Relaxed structures: P63/mmc ScAl3C3(10-14) on Fdd2 TiP2S6(110)

2 cells of ScAl3C3(10-14) on 1 of TiP2S6(110), with [1-210] along [1-10]; the film is strained by +3.7% and +0.6% in the plane and −0.5% along its normal. The learned potential PET-MAD placed the film on the substrate, for up to three pairs of terminations. DFT then relaxed up to 6 Å on each side of the interface, with the rest of the substrate held and the rest of the film rigid, and the same atoms of each slab alone.

The interface (120 Al, 120 C, 24 P, 72 S, 40 Sc and 12 Ti atoms), relaxed in r2SCAN+rVV10:
388
Lattice="6.7234 0 0 0 21.0637 0 0 0 60.48" pbc="T T F"
S 5.022 15.742 7.636
S 4.814 12.388 7.873
S 1.912 14.223 7.886
P 3.812 14.361 8.214
S 1.493 6.889 8.303
S 1.944 10.344 8.301
S 4.95 8.815 8.361
P 1.526 8.688 9.341
Ti 4.107 10.923 9.35
P 6.114 8.797 9.986
P 4.075 14.108 10.436
Ti 1.368 6.149 10.499
S 0.266 4.04 10.865
S 2.817 1.65 11.034
S 5.829 10.479 11.023
S 3.133 12.355 10.976
S 6.043 14.176 11.003
S 3.351 4.986 11.077
S 5.968 7.073 11.099
S 2.458 8.289 11.091
S 0.046 20.786 11.174
S 6.518 17.447 11.325
S 3.131 19.415 11.312
S 3.189 15.631 11.448
P 2.095 3.449 11.536
P 6.372 19.184 12.339
Ti 5.274 15.76 12.609
Ti 1.937 21.037 12.683
P 4.254 19.194 12.976
P 2.033 3.409 13.76
S 0.65 15.524 13.94
S 4.094 17.452 13.975
S 0.743 19.42 14.034
S 3.872 20.79 14.144
S 3.992 3.622 14.197
S 0.572 12.186 14.208
S 1.149 1.654 14.262
S 4.572 10.259 14.326
S 4.451 14.154 14.273
S 0.977 8.888 14.436
S 1.07 4.993 14.53
S 4.35 6.92 14.495
P 6.41 13.94 14.709
P 4.195 8.674 15.5
Ti 3.138 5.261 15.806
Ti 6.5 10.526 15.806
P 2.082 8.674 16.111
P 6.59 13.94 16.902
S 5.207 4.993 17.082
S 1.927 6.92 17.117
S 5.3 8.888 17.176
S 5.128 1.654 17.35
S 1.705 10.259 17.286
S 1.826 14.154 17.339
S 2.284 3.622 17.415
S 5.705 12.186 17.404
S 2.405 20.79 17.468
S 2.183 17.452 17.637
S 5.534 19.42 17.578
S 5.627 15.524 17.672
P 4.244 3.409 17.852
P 2.028 19.206 18.642
Ti 0.972 15.792 18.948
Ti 4.333 21.058 18.948
P 6.638 19.206 19.254
P 4.423 3.409 20.044
S 3.04 15.524 20.224
S 6.484 17.452 20.259
S 3.133 19.42 20.318
S 6.262 20.79 20.428
S 3.538 1.654 20.546
S 6.382 3.622 20.481
S 2.962 12.186 20.492
S 0.239 10.259 20.61
S 0.118 14.154 20.557
S 3.367 8.888 20.72
S 3.46 4.993 20.814
S 0.016 6.92 20.779
P 2.077 13.94 20.994
P 6.578 8.671 21.789
Ti 5.549 5.245 22.122
Ti 2.166 10.512 22.072
P 4.462 8.665 22.409
P 2.172 13.897 23.202
S 4.774 17.477 23.192
S 1.102 19.483 23.284
S 4.652 21.037 23.342
S 4.294 6.907 23.4
S 0.969 8.883 23.459
S 0.833 5.189 23.56
S 4.063 10.248 23.59
S 4.132 14.19 23.619
S 1.019 1.893 23.71
S 1.309 12.14 23.704
S 4.746 3.642 23.799
S 1.102 15.486 23.91
P 4.338 19.194 24.18
P 6.695 3.555 24.371
Ti 3.254 16.223 24.537
Ti 6.601 0.076 24.628
P 2.238 18.678 24.775
S 5.44 19.246 26.063
S 2.114 20.216 26.266
S 5.772 1.306 26.419
P 6.718 3.114 26.662
S 3.799 15.967 26.679
S 1.88 3.067 27.341
Al 0.53 19.619 27.838
S 5.523 4.221 27.873
Al 3.89 19.778 27.86
Al 2.256 16.922 28.335
Al 5.428 16.945 28.334
C 0.484 17.829 28.624
C 3.835 18.051 28.885
C 3.854 0.165 29.11
C 0.466 21.02 29.098
Al 0.481 10.606 29.616
Al 3.842 10.614 29.611
Sc 3.868 2.994 29.748
Sc 0.488 3.22 29.738
C 2.159 11.785 29.714
C 5.525 11.785 29.715
Sc 3.842 13.541 29.738
C 2.174 15.371 29.733
C 5.499 15.378 29.721
Sc 0.482 13.494 29.754
Al 5.549 0.449 30.024
Al 2.134 0.465 29.98
Al 0.477 16.402 30.155
Al 3.838 16.463 30.25
C 3.843 8.835 30.442
Al 0.468 19.369 30.369
Al 3.833 19.453 30.373
C 0.482 8.84 30.46
C 3.85 5.054 30.609
C 0.492 5.13 30.696
C 5.533 2.263 31.149
C 2.157 2.251 31.152
Al 2.167 9.197 31.296
Al 5.519 9.199 31.295
C 5.52 19.745 31.29
C 2.144 19.753 31.28
Al 0.484 7.039 31.413
Al 3.845 7.014 31.371
Al 2.167 12.175 31.721
Al 5.517 12.175 31.721
Sc 2.178 4.66 32.042
Sc 5.518 4.664 32.054
C 0.479 13.367 32.069
C 3.842 13.373 32.068
Sc 2.157 15.154 32.106
Sc 5.523 15.155 32.106
C 0.476 16.911 32.101
C 3.838 16.893 32.161
Al 0.479 2.194 32.409
Al 3.845 2.187 32.422
Al 2.158 18.107 32.39
Al 5.517 18.101 32.392
C 2.17 7.025 32.745
C 5.518 7.022 32.746
C 2.162 10.456 32.845
C 5.521 10.456 32.845
Al 2.155 20.917 32.811
Al 5.527 20.892 32.833
C 0.479 0.494 33.593
C 3.841 0.489 33.588
Al 0.48 10.992 33.628
Al 3.841 10.989 33.633
C 0.479 3.91 33.659
C 3.842 3.906 33.659
Al 2.161 8.728 33.946
Al 5.519 8.728 33.946
Al 0.48 13.882 34.066
Al 3.841 13.883 34.062
Sc 0.479 6.325 34.396
Sc 3.84 6.325 34.396
C 2.161 15.065 34.435
C 5.523 15.065 34.435
Sc 0.48 16.858 34.399
Sc 3.842 16.858 34.399
C 2.161 18.657 34.367
C 5.523 18.657 34.367
Al 0.481 19.828 34.745
Al 3.842 19.828 34.745
Al 2.159 3.924 34.84
Al 5.52 3.924 34.84
Al 0.479 1.629 35.188
Al 3.841 1.629 35.188
C 0.477 8.696 35.154
C 3.839 8.696 35.154
C 0.48 12.164 35.186
C 3.841 12.164 35.186
C 2.16 2.203 35.976
C 5.522 2.203 35.976
C 2.158 5.67 36.006
C 5.52 5.67 36.006
Al 2.161 12.733 35.978
Al 5.522 12.733 35.978
Al 0.478 10.438 36.321
Al 3.839 10.438 36.321
Al 2.161 15.601 36.422
Al 5.523 15.601 36.422
C 0.48 20.368 36.733
C 3.842 20.368 36.733
Sc 2.159 8.036 36.762
Sc 5.521 8.036 36.762
C 0.48 16.776 36.8
C 3.842 16.776 36.8
Sc 2.161 18.569 36.765
Sc 5.522 18.569 36.765
Al 2.162 0.475 37.11
Al 5.523 0.475 37.11
Al 0.478 5.635 37.206
Al 3.84 5.635 37.206
C 2.158 10.406 37.52
C 5.52 10.406 37.52
Al 2.16 3.34 37.553
Al 5.522 3.34 37.553
C 2.161 13.875 37.552
C 5.522 13.875 37.552
C 0.479 3.913 38.341
C 3.841 3.913 38.341
Al 0.48 14.444 38.343
Al 3.842 14.444 38.343
C 0.478 7.381 38.372
C 3.839 7.381 38.372
Al 2.158 12.148 38.686
Al 5.52 12.148 38.686
Al 0.48 17.312 38.787
Al 3.842 17.312 38.787
C 2.161 1.015 39.098
C 5.523 1.015 39.098
Sc 0.479 9.747 39.127
Sc 3.84 9.747 39.127
Sc 0.48 20.28 39.13
Sc 3.842 20.28 39.13
C 2.161 18.487 39.166
C 5.523 18.487 39.166
Al 0.481 2.186 39.476
Al 3.842 2.186 39.476
Al 2.159 7.346 39.571
Al 5.52 7.346 39.571
Al 0.479 5.051 39.919
Al 3.841 5.051 39.919
C 0.477 12.117 39.886
C 3.839 12.117 39.886
C 0.48 15.586 39.917
C 3.841 15.586 39.917
C 2.16 5.624 40.707
C 5.522 5.624 40.707
C 2.158 9.092 40.737
C 5.52 9.092 40.737
Al 2.161 16.155 40.709
Al 5.522 16.155 40.709
Al 0.478 13.859 41.052
Al 3.839 13.859 41.052
Al 2.161 19.023 41.153
Al 5.523 19.023 41.153
Sc 2.161 0.927 41.496
Sc 5.522 0.927 41.496
C 0.48 2.726 41.464
C 3.842 2.726 41.464
Sc 2.159 11.458 41.493
Sc 5.521 11.458 41.493
C 0.48 20.198 41.531
C 3.842 20.198 41.531
Al 2.162 3.897 41.841
Al 5.523 3.897 41.841
Al 0.478 9.057 41.937
Al 3.84 9.057 41.937
Al 2.16 6.762 42.285
Al 5.522 6.762 42.285
C 2.158 13.828 42.251
C 5.52 13.828 42.251
C 2.161 17.297 42.283
C 5.522 17.297 42.283
C 0.479 7.335 43.072
C 3.841 7.335 43.072
C 0.478 10.803 43.103
C 3.839 10.803 43.103
Al 0.48 17.866 43.074
Al 3.842 17.866 43.074
Al 2.158 15.57 43.418
Al 5.52 15.57 43.418
Al 0.48 20.734 43.519
Al 3.842 20.734 43.519
C 2.161 4.437 43.829
C 5.523 4.437 43.829
C 2.161 0.845 43.897
C 5.523 0.845 43.897
Sc 0.48 2.638 43.861
Sc 3.842 2.638 43.861
Sc 0.479 13.169 43.858
Sc 3.84 13.169 43.858
Al 0.481 5.608 44.207
Al 3.842 5.608 44.207
Al 2.159 10.768 44.302
Al 5.52 10.768 44.302
C 0.477 15.539 44.617
C 3.839 15.539 44.617
C 0.48 19.008 44.648
C 3.841 19.008 44.648
Al 0.479 8.473 44.65
Al 3.841 8.473 44.65
C 2.16 9.046 45.438
C 5.522 9.046 45.438
Al 2.161 19.576 45.44
Al 5.522 19.576 45.44
C 2.158 12.514 45.468
C 5.52 12.514 45.468
Al 0.478 17.281 45.783
Al 3.839 17.281 45.783
Al 2.161 1.381 45.884
Al 5.523 1.381 45.884
Sc 2.161 4.349 46.227
Sc 5.522 4.349 46.227
C 0.48 6.148 46.195
C 3.842 6.148 46.195
Sc 2.159 14.88 46.224
Sc 5.521 14.88 46.224
C 0.48 2.556 46.262
C 3.842 2.556 46.262
Al 2.162 7.319 46.572
Al 5.523 7.319 46.572
Al 0.478 12.479 46.668
Al 3.84 12.479 46.668
C 2.159 17.279 46.926
C 5.52 17.279 46.926
Al 2.159 10.266 46.964
Al 5.52 10.266 46.964
C 2.16 20.728 47.03
C 5.522 20.728 47.03
Al 0.48 0.288 47.809
Al 3.841 0.288 47.809
C 0.477 10.75 47.788
C 3.839 10.75 47.788
C 0.478 14.14 47.94
C 3.84 14.14 47.94
Al 2.16 18.978 48.097
Al 5.522 18.978 48.097
Al 0.478 3.078 48.247
Al 3.839 3.078 48.247
C 2.159 4.294 48.508
C 5.521 4.294 48.508
Sc 0.48 6.026 48.501
Sc 3.842 6.026 48.501
C 2.16 7.78 48.588
C 5.521 7.78 48.588
Sc 0.481 16.517 48.609
Sc 3.842 16.517 48.609
Al 0.479 9.02 48.879
Al 3.841 9.02 48.879
Al 0.476 12.125 49.28
Al 3.838 12.125 49.28
Al 2.16 14.241 49.322
Al 5.521 14.241 49.322
C 0.479 1.43 49.392
C 3.841 1.43 49.392
C 0.48 18.968 49.383
C 3.842 18.968 49.383
C 2.159 16.194 50.024
C 5.52 16.194 50.024
C 2.156 12.379 50.17
C 5.518 12.379 50.17
Al 2.16 1.743 50.324
Al 5.521 1.743 50.324
Al 2.16 4.79 50.414
Al 5.522 4.79 50.414
Al 0.48 20.693 50.559
Al 3.842 20.693 50.559
Sc 2.162 18.206 50.731
Sc 5.524 18.206 50.731
Sc 2.158 7.717 50.89
Sc 5.52 7.717 50.89
C 0.479 9.369 50.896
C 3.841 9.369 50.896
Al 2.159 10.586 50.933
Al 5.521 10.586 50.933
C 0.479 5.724 51.002
C 3.841 5.724 51.002
C 2.16 20.933 51.511
C 5.522 20.933 51.511
C 2.161 3.085 51.934
C 5.522 3.085 51.934
Al 0.48 4.026 52.149
Al 3.842 4.026 52.149
Al 2.161 1.248 52.859
Al 5.523 1.248 52.859

The strained slab of P63/mmc ScAl3C3(10-14) alone (120 Al, 120 C and 40 Sc atoms), relaxed in r2SCAN+rVV10:
280
Lattice="6.7234 0 0 0 21.0637 0 0 0 38.4" pbc="T T F"
Al 0.883 19.951 6.675
Al 3.445 19.952 6.675
Al 2.164 17.119 7.326
Al 5.526 17.185 7.352
C 0.497 18.095 7.578
C 3.831 18.095 7.578
C 0.478 0.276 7.959
C 3.849 0.276 7.959
Al 0.482 10.584 8.494
Al 3.844 10.584 8.494
C 2.164 15.441 8.504
C 5.526 15.464 8.498
C 2.163 11.798 8.576
C 5.525 11.799 8.576
Sc 0.484 13.47 8.612
Sc 3.843 13.47 8.612
Sc 0.485 2.933 8.761
Sc 3.842 2.932 8.761
Al 2.163 0.491 8.927
Al 5.525 0.463 8.914
Al 0.484 16.409 9.066
Al 3.844 16.409 9.066
Al 0.469 19.469 9.161
Al 3.859 19.469 9.162
C 0.482 8.815 9.302
C 3.844 8.815 9.302
C 0.483 5.003 9.431
C 3.842 5.003 9.43
C 2.163 2.227 10.109
C 5.525 2.22 10.101
C 2.164 19.757 10.103
C 5.525 19.752 10.111
Al 0.482 6.973 10.187
Al 3.844 6.973 10.187
Al 2.163 9.132 10.172
Al 5.525 9.132 10.172
Al 2.163 12.156 10.597
Al 5.525 12.157 10.597
Sc 2.163 4.651 10.9
Sc 5.525 4.651 10.899
C 0.483 13.379 10.914
C 3.844 13.379 10.914
Sc 2.164 15.144 10.993
Sc 5.526 15.147 10.988
C 0.485 16.884 10.983
C 3.843 16.884 10.983
Al 2.164 18.102 11.232
Al 5.526 18.098 11.237
Al 0.482 2.185 11.379
Al 3.845 2.185 11.379
C 2.163 7.002 11.564
C 5.524 7.001 11.564
C 2.163 10.433 11.703
C 5.525 10.433 11.703
Al 2.164 20.876 11.684
Al 5.526 20.883 11.684
C 0.483 0.459 12.461
C 3.845 0.459 12.461
C 0.481 3.901 12.541
C 3.844 3.901 12.541
Al 0.482 10.927 12.518
Al 3.844 10.927 12.518
Al 2.162 8.693 12.803
Al 5.524 8.693 12.803
Al 0.482 13.853 12.927
Al 3.846 13.853 12.927
C 2.164 18.635 13.23
C 5.526 18.635 13.23
Sc 0.482 6.303 13.26
Sc 3.844 6.303 13.26
C 2.164 15.043 13.298
C 5.526 15.043 13.298
Sc 0.483 16.836 13.263
Sc 3.845 16.836 13.263
Al 0.484 19.806 13.608
Al 3.846 19.806 13.608
Al 2.162 3.902 13.703
Al 5.524 3.902 13.703
C 0.481 8.674 14.018
C 3.842 8.674 14.018
C 0.483 12.142 14.05
C 3.845 12.142 14.05
Al 0.483 1.607 14.051
Al 3.844 1.607 14.051
C 2.163 2.18 14.839
C 5.525 2.18 14.839
Al 2.164 12.711 14.841
Al 5.526 12.711 14.841
C 2.162 5.649 14.87
C 5.523 5.649 14.87
Al 0.481 10.416 15.184
Al 3.842 10.416 15.184
Al 2.164 15.579 15.285
Al 5.526 15.579 15.285
Sc 2.163 8.014 15.625
Sc 5.524 8.014 15.625
Sc 2.164 18.547 15.628
Sc 5.526 18.547 15.628
C 0.484 20.346 15.596
C 3.845 20.346 15.596
C 0.483 16.754 15.664
C 3.845 16.754 15.664
Al 2.165 0.453 15.973
Al 5.527 0.453 15.973
Al 0.481 5.613 16.069
Al 3.843 5.613 16.069
Al 2.163 3.318 16.417
Al 5.525 3.318 16.417
C 2.162 10.384 16.384
C 5.523 10.384 16.384
C 2.164 13.853 16.415
C 5.526 13.853 16.415
C 0.483 3.891 17.205
C 3.844 3.891 17.205
C 0.481 7.359 17.235
C 3.842 7.359 17.235
Al 0.483 14.422 17.206
Al 3.845 14.422 17.206
Al 2.162 12.126 17.55
Al 5.523 12.126 17.55
Al 0.483 17.29 17.651
Al 3.845 17.29 17.651
C 2.164 0.993 17.962
C 5.526 0.993 17.962
Sc 0.482 9.725 17.991
Sc 3.844 9.725 17.991
C 2.164 18.465 18.029
C 5.526 18.465 18.029
Sc 0.483 20.258 17.994
Sc 3.845 20.258 17.994
Al 0.484 2.164 18.339
Al 3.846 2.164 18.339
Al 2.162 7.324 18.434
Al 5.524 7.324 18.434
C 0.481 12.095 18.749
C 3.842 12.095 18.749
Al 0.483 5.029 18.782
Al 3.844 5.029 18.782
C 0.483 15.564 18.781
C 3.845 15.564 18.781
C 2.163 5.602 19.57
C 5.525 5.602 19.57
C 2.162 9.07 19.601
C 5.523 9.07 19.601
Al 2.164 16.133 19.572
Al 5.526 16.133 19.572
Al 0.481 13.837 19.915
Al 3.842 13.837 19.915
Al 2.164 19.001 20.016
Al 5.526 19.001 20.016
C 0.484 2.704 20.327
C 3.845 2.704 20.327
Sc 2.164 0.905 20.359
Sc 5.526 0.905 20.359
Sc 2.163 11.436 20.356
Sc 5.524 11.436 20.356
C 0.483 20.176 20.395
C 3.845 20.176 20.395
Al 2.165 3.875 20.705
Al 5.527 3.875 20.705
Al 0.481 9.035 20.8
Al 3.843 9.035 20.8
Al 2.163 6.74 21.148
Al 5.525 6.74 21.148
C 2.162 13.806 21.115
C 5.523 13.806 21.115
C 2.164 17.275 21.146
C 5.526 17.275 21.146
C 0.483 7.313 21.936
C 3.844 7.313 21.936
Al 0.483 17.844 21.938
Al 3.845 17.844 21.938
C 0.481 10.781 21.966
C 3.842 10.781 21.966
Al 2.162 15.548 22.281
Al 5.523 15.548 22.281
Al 0.483 20.712 22.382
Al 3.845 20.712 22.382
Sc 0.483 2.616 22.725
Sc 3.845 2.616 22.725
C 2.164 4.415 22.693
C 5.526 4.415 22.693
Sc 0.482 13.147 22.722
Sc 3.844 13.147 22.722
C 2.164 0.823 22.76
C 5.526 0.823 22.76
Al 0.484 5.586 23.07
Al 3.846 5.586 23.07
Al 2.162 10.746 23.166
Al 5.524 10.746 23.166
Al 0.483 8.45 23.514
Al 3.844 8.45 23.514
C 0.481 15.517 23.48
C 3.842 15.517 23.48
C 0.483 18.986 23.512
C 3.845 18.986 23.512
C 2.163 9.024 24.301
C 5.525 9.024 24.301
C 2.162 12.492 24.332
C 5.523 12.492 24.332
Al 2.164 19.555 24.303
Al 5.526 19.555 24.303
Al 0.481 17.259 24.646
Al 3.842 17.259 24.646
Al 2.164 1.359 24.747
Al 5.526 1.359 24.747
C 0.483 2.534 25.126
C 3.845 2.534 25.126
Sc 2.164 4.327 25.091
Sc 5.526 4.327 25.091
C 0.484 6.126 25.058
C 3.845 6.126 25.058
Sc 2.163 14.858 25.087
Sc 5.524 14.858 25.087
Al 2.165 7.297 25.436
Al 5.527 7.297 25.436
Al 0.481 12.457 25.531
Al 3.843 12.457 25.531
Al 2.162 10.244 25.827
Al 5.524 10.244 25.827
C 2.162 17.257 25.789
C 5.524 17.257 25.789
C 2.164 20.706 25.894
C 5.525 20.706 25.894
Al 0.483 0.266 26.672
Al 3.845 0.266 26.672
C 0.48 10.728 26.651
C 3.842 10.728 26.651
C 0.481 14.118 26.803
C 3.843 14.118 26.803
Al 2.163 18.956 26.961
Al 5.525 18.956 26.961
Al 0.481 3.056 27.11
Al 3.843 3.056 27.11
C 2.162 4.272 27.371
C 5.524 4.272 27.371
Sc 0.483 6.004 27.364
Sc 3.845 6.004 27.364
C 2.163 7.758 27.452
C 5.525 7.758 27.452
Sc 0.484 16.495 27.473
Sc 3.846 16.495 27.473
Al 0.483 8.998 27.742
Al 3.844 8.998 27.742
Al 0.479 12.103 28.143
Al 3.841 12.103 28.143
Al 2.163 14.219 28.185
Al 5.525 14.219 28.185
C 0.483 18.946 28.247
C 3.845 18.946 28.247
C 0.482 1.408 28.256
C 3.844 1.408 28.256
C 2.162 16.172 28.888
C 5.524 16.172 28.888
C 2.16 12.357 29.033
C 5.521 12.357 29.033
Al 2.163 1.721 29.187
Al 5.525 1.721 29.187
Al 2.163 4.768 29.278
Al 5.525 4.768 29.278
Al 0.483 20.671 29.422
Al 3.845 20.671 29.422
Sc 2.165 18.184 29.594
Sc 5.527 18.184 29.594
Sc 2.161 7.695 29.753
Sc 5.523 7.695 29.753
C 0.483 9.347 29.76
C 3.844 9.347 29.76
Al 2.162 10.564 29.797
Al 5.524 10.564 29.797
C 0.483 5.702 29.865
C 3.844 5.702 29.865
C 2.163 20.911 30.374
C 5.525 20.911 30.374
C 2.164 3.063 30.797
C 5.526 3.063 30.797
Al 0.483 4.003 31.012
Al 3.845 4.003 31.012
Al 2.164 1.226 31.723
Al 5.526 1.226 31.723
